Relaxed surfaces of Ni5P4O16 (P-1)

Miller indices refer to the conventional cell with roughly a = 9.9 Å, b = 5.8 Å, c = 4.7 Å, alpha = 90.0°, beta = 90.0°, gamma = 90.5°. A slab's termination, or an adsorbate's site, needn't be the most stable one. Unless it was free, the lattice is the bulk crystal's, which may come from another functional.

A (100) slab (20 Ni, 64 O and 16 P atoms), relaxed in r2SCAN:
100
Lattice="7.3195 0 0 -1.4721 7.3356 0 0 0 34.8613" pbc="T T F"
O 6.61 1.235 6.93
O 2.214 4.903 6.93
P 6.477 1.075 8.431
P 2.082 4.743 8.431
O 1.131 3.562 8.574
O 4.054 7.23 8.574
O 0.52 0.86 9.174
O 5.961 2.37 9.152
O 3.444 4.528 9.174
O 1.565 6.038 9.152
Ni 4.179 2.8 9.837
Ni -0.217 6.467 9.837
Ni 0.401 2.741 10.157
Ni 3.324 6.408 10.157
O 4.106 0.9 10.744
O -0.289 4.568 10.744
O 2.333 2.545 10.872
O 5.256 6.213 10.872
O 1.818 0.068 11.516
O 4.742 3.736 11.516
P 2.841 1.2 11.561
P 5.765 4.867 11.561
O -0.174 2.006 11.97
O 2.75 5.674 11.97
Ni 7.31 0.005 12.506
Ni 2.914 3.672 12.506
O 3.121 1.664 13
O 6.045 5.332 13
P 0.095 2.469 13.422
P 3.018 6.137 13.422
O 1.112 3.604 13.498
O 4.036 7.272 13.498
O 0.604 1.121 14.095
O 3.528 4.789 14.095
O 6.124 2.754 14.195
O 1.728 6.421 14.195
Ni 2.549 0.895 14.826
Ni 5.472 4.563 14.826
Ni 6.104 0.879 15.284
Ni 1.709 4.547 15.284
O 4.274 1.261 15.767
O 2.428 2.77 15.766
O -0.122 4.928 15.767
O 5.352 6.438 15.766
O 1.79 0.056 16.362
O 4.713 3.724 16.362
P 3.777 2.556 16.541
P -0.619 6.224 16.541
O 6.827 1.77 16.858
O 2.432 5.438 16.858
O 3.585 2.238 18.004
O -0.81 5.906 18.004
P 6.636 1.453 18.321
P 2.241 5.121 18.321
O 5.7 0.284 18.499
O 1.304 3.952 18.499
O 0.665 1.238 19.095
O 6.139 2.748 19.094
O 3.589 4.906 19.095
O 1.743 6.416 19.094
Ni 4.309 3.13 19.577
Ni -0.087 6.798 19.577
Ni 0.545 3.113 20.036
Ni 3.469 6.781 20.036
O 4.289 1.255 20.667
O -0.107 4.923 20.667
O 2.49 2.887 20.766
O 5.413 6.555 20.766
O 1.981 0.405 21.363
P 2.999 1.54 21.439
O 4.905 4.072 21.363
P 5.922 5.207 21.439
O -0.028 2.345 21.861
O 2.896 6.012 21.861
Ni 0.18 0.336 22.356
Ni 3.103 4.004 22.356
O 3.267 2.002 22.892
O -1.128 5.67 22.892
O 5.671 0.273 23.345
P 0.252 2.809 23.3
O 1.275 3.941 23.345
P 3.176 6.477 23.3
O 0.761 1.464 23.989
O 3.685 5.131 23.989
O 6.306 3.109 24.118
O 1.911 6.776 24.118
Ni 2.693 1.268 24.704
Ni 5.616 4.936 24.704
Ni 6.234 1.209 25.024
Ni 1.839 4.877 25.024
O 4.452 1.639 25.709
O 2.574 3.149 25.688
O 0.056 5.306 25.709
O 5.497 6.816 25.688
O 1.963 0.446 26.287
O 4.886 4.114 26.287
P 3.936 2.934 26.431
P -0.46 6.601 26.431
O 3.803 2.773 27.932
O -0.593 6.441 27.932
